Relaxed structures: amorphous Si57Ca43 oxynitride with 54% N

A learned potential made each cell by melting and quenching, and DFT then relaxed it at 0 K.

A cell of the glass, with its volume free (Ca19N30O26Si26), relaxed in r2SCAN+rVV10:
101
Lattice="10.8508 0 0 0 10.8508 0 0 0 10.8508" pbc="T T T"
O 1.256 2.711 0.059
N 5.625 8.847 0.104
O 8.541 2.662 0.231
Ca 9.301 7.04 0.33
O 3.218 4.934 0.409
N 8.229 9.459 0.587
N 3.853 0.224 0.739
O 1.137 7.056 0.76
Ca 3.77 7.469 0.839
Si 9.054 4.019 0.96
O 5.465 5.701 1.075
N 7.989 5.28 1.229
Si 9.665 10.075 1.18
Ca 6.671 1.83 1.311
Si 6.763 8.994 1.37
Ca 1.437 0.855 1.513
Si 4.316 4.61 1.55
Ca 1.422 4.302 1.716
N 4.631 2.997 1.833
Si 6.782 5.942 2.15
Si 0.554 7.494 2.184
O 6.195 10.376 2.184
Si 4.509 10.504 2.216
N 10.1 3.6 2.285
N 10.318 8.814 2.259
N 9.828 0.459 2.427
N 6.936 7.632 2.443
N 3.855 9.008 2.6
O 10.451 6.252 2.748
O 3.691 5.297 2.934
Si 9.459 2.09 2.987
N 2.218 2.485 3.132
N 7.843 2.5 3.161
Si 3.9 2.363 3.291
O 1.712 7.622 3.295
O 4.344 0.767 3.461
Si 10.638 10.127 3.536
N 1.443 10.35 3.475
Si 10.244 4.793 3.629
N 6.275 5.038 3.602
Si 2.514 9.087 3.631
Ca 8.91 7.555 4.11
Si 7.556 3.862 4.204
Si 4.655 4.87 4.249
Ca 5.166 7.869 4.213
O 10.461 2.079 4.324
Si 1.183 2.782 4.453
N 0.832 4.478 4.452
N 8.851 4.966 4.534
N 4.558 3.204 4.737
N 9.824 9.664 4.957
O 3.106 8.726 5.09
Ca 1.846 6.636 5.335
O 6.019 9.691 5.435
N 3.998 5.801 5.488
N 7.325 3.013 5.702
Ca 3.758 10.743 5.942
Ca 7.673 0.497 6.026
N 1.627 2.247 5.993
Si 5.727 2.984 6.128
O 10.527 6.934 6.157
Ca 9.697 3.299 6.292
N 6.272 7.028 6.287
Si 10.487 10.114 6.445
O 1.318 10.429 6.628
Si 6.108 8.66 6.698
Ca 3.116 3.708 6.828
Si 5.02 6.007 6.84
N 10.025 0.839 6.979
Si 0.916 1.181 7.063
N 5.135 1.698 7.052
O 5.468 4.381 7.122
Ca 8.392 6.712 7.183
O 4.615 8.951 7.421
O 7.498 8.978 7.475
Si 0.253 7.459 7.604
N 1.931 7.574 7.738
O 10.357 8.988 7.696
Si 3.541 7.958 8.291
N 4.356 6.432 8.371
O 7.412 0.995 8.481
Si 5.847 1.463 8.575
N 10.546 3.541 8.566
N 1.403 1.313 8.684
O 8.229 5.069 8.755
O 2.413 3.846 8.886
N 10.415 6.541 8.861
Si 9.826 4.955 9.143
Ca 1.222 9.859 9.16
O 5.124 0.117 9.263
Si 1.137 2.885 9.26
Ca 9.489 1.464 9.351
Ca 7.187 9.775 9.422
Ca 6.111 4.874 9.517
Ca 1.937 5.927 9.579
O 5.662 2.661 9.681
N 3.247 8.879 9.724
Si 4.413 9.941 10.394
Ca 3.595 2.366 10.503
O 10.11 4.869 10.798
O 10.652 10.534 10.816

A cell of the glass, with its volume free (Ca20N30O25Si25), relaxed in r2SCAN+rVV10:
100
Lattice="10.9167 0 0 0 10.9167 0 0 0 10.9167" pbc="T T T"
Si 2.502 7.041 0.132
N 0.822 7.418 0.231
O 6.109 7.847 0.19
O 9.271 4.6 0.405
O 3.195 8.493 0.493
N 9.29 10.674 0.458
O 3.178 3.22 0.831
Si 3.501 1.636 1.225
N 2.757 5.841 1.286
Si 6.168 0.297 1.433
Si 5.972 7.999 1.833
N 5.084 1.521 1.928
Si 2.396 4.263 1.854
Si 9.951 4.688 1.897
O 1.165 9.857 1.889
Ca 6.907 3.256 2.027
O 5.586 9.719 1.966
Si 9.174 0.185 2.055
N 0.646 3.898 2.081
O 7.572 0.766 2.306
O 2.286 1.396 2.3
N 7.549 7.953 2.486
N 10.568 1.024 2.703
N 9.855 6.142 2.736
N 4.845 7.164 2.691
Ca 3.378 9.172 2.735
Si 1.229 0.25 2.8
Si 3.448 6.235 2.835
Ca 0.283 8.002 2.755
N 9.179 3.422 2.861
Si 10.717 2.689 3.118
O 9.146 9.943 3.283
N 3.208 4.548 3.363
Si 8.316 6.554 3.376
N 7.289 5.243 3.636
N 2.4 7.182 3.835
Si 7.9 8.981 3.842
N 1.977 10.637 4.183
Ca 5.782 0.932 4.282
Si 8.19 3.916 4.319
Ca 0.919 5.21 4.382
Ca 5.181 4.548 4.65
N 0.396 2.659 4.703
N 6.986 2.765 4.688
O 6.811 9.809 4.71
N 8.507 7.663 4.764
Ca 10.055 0.335 5.14
N 0.202 8.61 5.174
Ca 2.329 1.652 5.502
Si 2.894 7.194 5.488
Si 1.483 9.664 5.479
N 9.23 4.266 5.582
O 4.337 6.444 5.849
Si 9.705 8.128 5.961
Si 10.45 3.237 6.081
Ca 6.248 7.623 6.114
N 2.972 8.88 6.067
N 4.407 0.517 6.238
O 4.255 3.224 6.199
N 1.759 6.359 6.464
O 0.991 10.872 6.488
O 9.031 9.518 6.575
O 9.823 1.928 6.96
Ca 7.794 3.108 7.078
N 0.573 4.093 7.141
N 9.808 6.742 7.067
Si 3.956 10.002 7.061
Si 4.587 1.94 7.182
Ca 7.04 10.617 7.155
Si 0.362 5.801 7.251
O 5.322 9.169 7.532
Ca 2.943 4.522 7.589
O 6.093 1.884 7.847
O 7.122 6.862 8.103
Ca 10.451 10.692 8.143
Ca 2.241 7.996 8.182
Si 8.631 6.266 8.295
N 3.453 2.234 8.434
N 3.078 10.259 8.512
N 8.588 4.634 8.713
O 0.641 6.055 8.885
O 0.238 8.721 8.944
O 8.351 10.648 8.942
Ca 10.731 2.972 9.129
Si 2.72 0.897 9.215
O 1.071 1.057 9.391
O 3.333 6.582 9.63
O 9.24 7.082 9.693
Si 10.88 7.307 9.749
Ca 5.627 6.121 9.855
Ca 5.428 2.196 10.008
N 8.496 2.28 10.093
Ca 4.697 9.607 10.136
Si 8.201 3.934 10.2
Si 8.211 0.64 10.306
Ca 8.105 8.806 10.557
N 6.567 0.197 10.732
O 6.629 4.188 10.729
Ca 1.278 9.9 10.7
N 3.429 0.67 10.781

A cell of the glass, with its volume free (Ca19N30O26Si26), relaxed in r2SCAN+rVV10:
101
Lattice="11.0187 0 0 0 11.0187 0 0 0 11.0187" pbc="T T T"
Si 7.565 4.846 0.076
N 6.94 0.39 0.275
Si 4.961 0.505 0.275
Si 7.972 1.854 0.336
Si 2.186 10.522 0.328
N 6.349 6.037 0.372
O 9.146 9.711 0.445
N 6.924 3.244 0.515
N 6.326 8.84 0.71
N 1.067 9.28 0.691
Si 10.295 6.093 0.805
O 1.672 0.885 0.943
N 3.826 10.302 0.912
Ca 2.052 7.158 1.013
O 3.07 5.156 1.051
N 8.914 5.166 1.069
Si 7.58 10.024 1.127
Si 1.721 4.289 1.18
Si 4.46 8.743 1.204
O 9.242 1.595 1.277
N 4.798 1.704 1.378
Si 10.504 9.166 1.409
O 0.571 5.375 1.616
N 10.175 7.548 1.682
Si 5.852 2.874 1.853
Ca 7.837 7.226 1.88
Ca 4.816 5.949 2.312
O 1.682 3.278 2.479
N 3.708 8.092 2.598
O 7.817 9.849 2.697
O 4.99 3.876 2.78
O 10.654 9.932 2.828
O 7.084 2.435 2.951
Ca 3.396 1.721 3.127
Ca 1.895 9.681 3.125
Ca 8.915 4.269 3.31
Ca 9.16 0.631 3.491
O 10.491 2.51 3.933
Si 0.863 3.277 3.928
N 7.956 6.412 3.923
Ca 9.419 8.293 4.196
O 0.321 4.839 4.28
Si 6.624 2.433 4.544
O 5.214 6.09 4.6
O 3.046 10.944 4.55
O 5.073 1.958 4.764
Si 6.806 5.814 4.925
O 2.002 2.862 4.983
N 6.899 4.045 5.113
Ca 3.927 7.759 5.076
N 7.628 1.306 5.253
Si 0.893 5.914 5.33
O 9.545 10.211 5.268
Ca 4.156 4.045 5.375
O 1.81 9.048 5.649
N 10.912 7.139 5.74
N 2.426 5.724 5.889
Ca 5.513 10.996 5.947
Si 2.32 10.645 5.971
O 0.835 0.35 6.15
Si 10.369 10.625 6.55
O 5.578 8.528 6.587
N 6.972 6.003 6.74
Si 8.088 1.474 6.835
Si 6.844 4.219 6.846
Si 0.751 8.236 6.759
Ca 0.642 2.516 6.958
O 9.64 0.951 7.23
N 3.388 10.764 7.248
O 5.387 3.737 7.349
N 8.054 3.107 7.416
Si 5.845 7.159 7.513
N 10.707 9.318 7.55
Si 2.669 6.143 7.574
O 6.979 0.642 7.714
N 4.3 6.522 7.84
N 1.756 7.555 7.948
Ca 8.794 6.541 8.324
N 10.472 3.941 8.547
Ca 3.733 8.744 8.64
Si 3.145 0.531 8.747
N 2.115 1.88 8.659
N 2.105 4.864 8.657
Si 8.869 3.539 8.866
N 6.57 7.749 9.008
Ca 5.917 2.468 9.091
Ca 6.833 10.138 9.199
N 7.868 4.766 9.433
Si 2.525 3.292 9.454
Si 0.527 4.857 9.495
N 4.675 0.458 9.591
Ca 0.425 8.593 9.556
O 2.214 10.402 9.668
O 8.704 2.15 9.855
O 4.035 3.321 9.955
Ca 4.359 5.427 9.998
N 10.916 6.292 10.202
Si 5.972 7.523 10.609
N 1.257 3.673 10.684
Ca 10.987 1.712 10.807
N 4.227 7.703 10.823

A cell of the glass, with its volume free (Ca19N30O26Si26), relaxed in r2SCAN+rVV10:
101
Lattice="10.8973 0 0 0 10.8973 0 0 0 10.8973" pbc="T T T"
N 1.493 0.595 0.127
Si 4.603 6.481 0.235
N 8.365 6.37 0.269
Ca 9.77 1.173 0.356
O 2.385 9.069 0.723
Ca 7.339 4.232 0.833
O 4.023 0.552 0.882
N 8.698 10.154 1.021
Si 2.591 10.617 1.043
N 0.042 6.103 1.112
O 8.153 2.325 1.779
Ca 6.359 0.831 1.936
N 4.324 6.383 1.853
Ca 1.498 2.281 2.177
O 1.862 4.57 2.284
Ca 1.057 8.038 2.331
Si 0.258 5.046 2.482
Ca 8.652 6.975 2.638
Si 8.919 10.216 2.646
N 10.504 3.461 2.727
O 2.187 10.758 2.681
Si 9.191 2.45 3.03
Ca 3.991 4.361 2.976
O 9.785 0.817 3.068
O 10.037 9.11 3.078
O 7.265 5.149 3.301
Si 4.179 7.236 3.289
N 7.422 10.275 3.475
N 5.842 2.797 3.567
O 5.546 8.143 3.642
O 2.898 8.159 3.572
N 10.707 6.028 3.841
Si 3.122 0.188 4.008
N 3.142 1.927 4.002
N 4.878 0.01 4.11
Si 7.063 3.849 4.288
Si 6.095 9.59 4.262
Si 4.777 1.828 4.395
N 8.493 2.891 4.525
O 4.122 6.11 4.558
Ca 0.126 10.38 4.816
O 8.698 7.588 4.979
Ca 10.634 3.96 5.147
Ca 7.455 0.975 5.341
Si 10.309 6.911 5.262
O 2.452 10.376 5.313
O 0.384 8.195 5.48
Ca 6.188 6.648 5.616
Ca 2.514 8.111 5.803
O 9.011 10.339 5.82
N 6.486 4.321 5.87
N 6.545 9.155 5.894
Si 8.243 8.908 5.958
O 5.029 1.966 6.076
O 0.243 1.313 6.165
O 1.671 3.485 6.496
Ca 3.342 4.873 6.57
N 10.234 5.881 6.634
Si 5.997 3.091 6.942
Ca 3.37 0.575 7.114
Si 0.849 2.342 7.223
O 8.842 8.29 7.318
Ca 9.376 0.745 7.648
N 7.252 2.187 7.607
Ca 8.424 4.583 7.579
N 4.562 6.601 7.793
O 10.361 2.923 7.946
N 1.825 6.257 7.906
N 5.013 3.852 8.143
Si 0.136 6.227 8.118
O 3.014 8.726 8.15
O 1.684 1.533 8.403
Si 3.122 7.117 8.529
N 7.099 6.12 8.611
Si 5.54 5.496 8.66
Ca 5.514 9.035 8.681
O 10.336 10.02 8.701
Si 9.421 8.693 8.774
O 4.295 0.174 9
Si 7.404 2.034 9.34
N 10.424 5.147 9.354
N 10.514 7.51 9.363
Si 10.112 3.506 9.547
N 8.171 0.575 9.622
N 7.928 8.689 9.632
Ca 1.351 9.414 9.627
Si 4.649 3.378 9.833
N 8.476 3.286 9.859
Si 7.36 7.087 10.007
Si 1.763 1.978 10.075
O 3.243 6.88 10.199
N 5.826 2.15 10.268
N 3.101 2.984 10.294
Si 5.022 0.546 10.395
N 5.113 4.992 10.364
N 0.408 2.887 10.516
Si 9.982 6.309 10.613
O 5.815 7.461 10.591
Si 7.695 10.141 10.577
Ca 1.793 4.966 10.735
N 6.053 10.251 10.867

A cell of the glass, with its volume free (Ca20N30O25Si25), relaxed in r2SCAN+rVV10:
100
Lattice="11.0369 0 0 0 11.0369 0 0 0 11.0369" pbc="T T T"
O 5.845 2.33 0.122
O 3.37 2.965 0.14
Ca 3.982 0.679 0.159
N 9.143 0.991 0.236
Si 6.134 9.157 0.282
N 5.168 5.077 0.404
Si 0.625 7.903 0.46
O 0.434 2.595 0.658
Ca 3.57 7.66 0.697
Si 4.802 3.461 0.837
O 5.95 7.634 0.839
O 7.909 5.874 0.944
Ca 10.409 4.714 0.993
O 1.593 9.211 1.059
Si 6.29 6.036 1.246
Ca 9.161 9.707 1.205
Si 10.357 1.561 1.289
O 6.685 10.261 1.34
Ca 7.326 1.5 1.583
N 0.099 6.934 1.744
O 2.718 0.449 2.009
N 11.03 0.173 2.085
Ca 2.121 2.732 2.224
Si 1.476 10.422 2.185
N 9.53 2.504 2.433
N 4.617 3.19 2.539
O 5.996 6.121 2.861
N 2.753 7.074 2.863
Si 1.18 6.472 2.954
O 8.511 8.634 3.033
N 1.205 4.73 3.109
O 7.291 3.752 3.186
O 4.359 9.278 3.216
Ca 8.211 6.498 3.278
Ca 4.06 5.301 3.647
Ca 6.571 9.584 3.641
Si 5.857 2.997 3.701
Si 8.815 3.322 3.687
N 6.329 1.34 3.819
Si 3.124 8.414 3.788
N 1.789 9.639 3.773
O 9.608 4.771 3.945
Ca 3.976 0.493 4.061
Ca 10.418 0.974 4.109
O 1.71 1.951 4.547
Si 0.178 4.875 4.46
N 0.441 6.63 4.682
O 8.321 10.856 4.893
Si 7.555 1.25 5.019
Ca 9.476 8.911 4.966
N 8.8 2.432 5.104
N 5.38 3.656 5.215
Si 1.403 10.215 5.326
N 3.408 7.939 5.469
O 7.691 7.066 5.552
N 5.438 10.076 5.741
Si 1.387 2.723 5.937
N 0.378 4.038 5.916
N 10.954 10.479 5.856
N 2.767 10.556 6.222
Si 4.046 9.331 6.265
Si 0.406 6.918 6.354
Ca 6.199 5.5 6.475
N 6.89 1.438 6.613
Si 5.555 2.674 6.592
Si 5.735 0.201 6.907
N 4.446 1.409 6.916
Ca 9.599 0.95 6.974
Si 8.361 7.225 7.028
N 10.016 7.368 6.973
Si 3.25 7.202 7.114
O 4.229 5.956 7.328
N 1.757 2.017 7.361
Si 2.933 0.805 7.46
N 1.601 6.883 7.527
O 7.767 8.596 7.705
O 5.875 3.596 7.908
Ca 9.746 4.42 7.878
N 3.941 8.63 7.859
O 7.937 5.956 7.972
N 5.919 10.552 8.49
Si 7.474 9.798 8.767
N 8.605 10.979 8.763
O 9.399 2.393 8.859
N 3.128 0.031 8.971
Ca 0.978 9.527 9.038
Si 4.354 9.843 9.034
Ca 7.054 1.971 9.153
Ca 4.309 4.678 9.224
O 2.169 4.778 9.205
Si 1.165 6.046 9.334
O 0.169 0.545 9.406
Si 9.655 0.907 9.681
Ca 1.384 2.678 9.662
N 10.643 5.48 9.688
Ca 8.838 6.922 10.054
O 7.386 8.969 10.221
N 1.724 7.347 10.306
O 10.393 8.593 10.705
N 4.635 9.491 10.65

A cell of the glass, with its volume free (Ca19N30O26Si26), relaxed in r2SCAN+rVV10:
101
Lattice="11.0721 0 0 0 11.0721 0 0 0 11.0721" pbc="T T T"
O 7.347 1.797 0.48
Ca 5.573 4.827 0.517
N 3.504 10.257 0.509
N 8.209 5.684 0.749
N 8.45 10.288 0.731
Ca 6.363 8.645 0.778
Si 1.948 10.707 1.001
O 2.21 1.531 1.172
N 4.776 1.486 1.208
N 2.769 6.404 1.306
O 0.076 3.618 1.375
O 10.125 7.516 1.722
Si 6.358 1.64 1.76
Ca 0.101 1.454 1.925
Ca 8.909 3.637 1.938
Si 8.784 6.605 2.101
Si 3.441 1.957 2.18
Si 8.44 10.909 2.281
Ca 0.678 5.579 2.359
O 6.753 0.186 2.498
O 9.076 1.343 2.553
N 1.498 10.436 2.618
N 6.497 3.021 2.742
N 3.511 3.515 2.729
Si 3.545 6.756 2.759
N 7.482 7.475 2.776
N 5.111 5.6 3.041
N 4.693 8.061 3.002
Ca 4.608 10.317 3.023
O 9.422 5.507 3.153
Ca 0.152 8.752 3.341
Si 5.017 3.933 3.372
Si 5.999 7.043 3.443
O 9.154 10.019 3.404
O 3.306 1.046 3.578
N 2.288 6.817 3.896
Si 1.9 0.18 4.035
O 0.836 1.426 4.286
Si 7.032 2.691 4.426
O 8.497 3.291 4.683
Ca 9.672 1.005 4.816
Ca 8.426 8.434 4.839
O 7.216 1.13 4.931
N 5.471 3.257 4.926
Ca 2.366 3.157 5.06
O 6.192 7.203 5.132
O 10.955 7.295 5.101
O 0.82 4.868 5.242
Si 1.329 6.443 5.218
O 5.233 10.415 5.174
N 2.272 10.231 5.322
Ca 9.551 5.214 5.398
Ca 3.953 8.296 5.588
O 10.125 9.988 5.787
Si 6.478 0.002 5.914
O 3.68 4.747 6.13
Si 5.128 4.11 6.345
N 7.516 9.867 6.485
N 6.609 4.961 6.634
Si 6.666 6.66 6.645
O 2.014 7.069 6.585
Ca 0.626 8.872 6.823
Si 2.849 10.828 6.8
N 8.307 7.035 6.888
N 3.359 1.477 7.018
Si 9.084 10.167 7.03
O 9.136 0.834 7.092
N 6.252 0.899 7.458
O 3.851 9.711 7.493
N 5.451 7.19 7.757
N 5.231 3.372 7.943
Si 4.804 1.712 7.987
Ca 3.15 5.813 8.048
N 1.6 10.953 8.022
Si 7.872 1.388 8.074
O 7.97 3.031 8.093
Si 6.776 4.143 8.149
N 9.691 9.154 8.306
Si 8.803 7.694 8.366
Ca 5.98 9.623 8.384
Si 2.408 1.307 8.575
Ca 10.778 0.595 9.245
O 1.362 2.359 9.188
Si 5.992 6.83 9.32
N 8.416 0.651 9.427
O 9.592 6.512 9.356
N 3.962 1.171 9.459
N 6.893 5.218 9.467
Ca 2.565 9.393 9.589
O 2.402 7.212 9.708
N 7.496 7.718 9.658
Si 8.211 6.129 10.23
O 3.509 4.901 10.252
N 6.015 10.672 10.548
N 5.013 7.035 10.672
Si 7.568 0.262 10.773
Si 3.356 6.482 10.817
Si 4.547 0.346 10.914
Ca 10.106 8.903 10.931
Ca 1.867 3.55 11.036
N 0.705 10.508 10.987
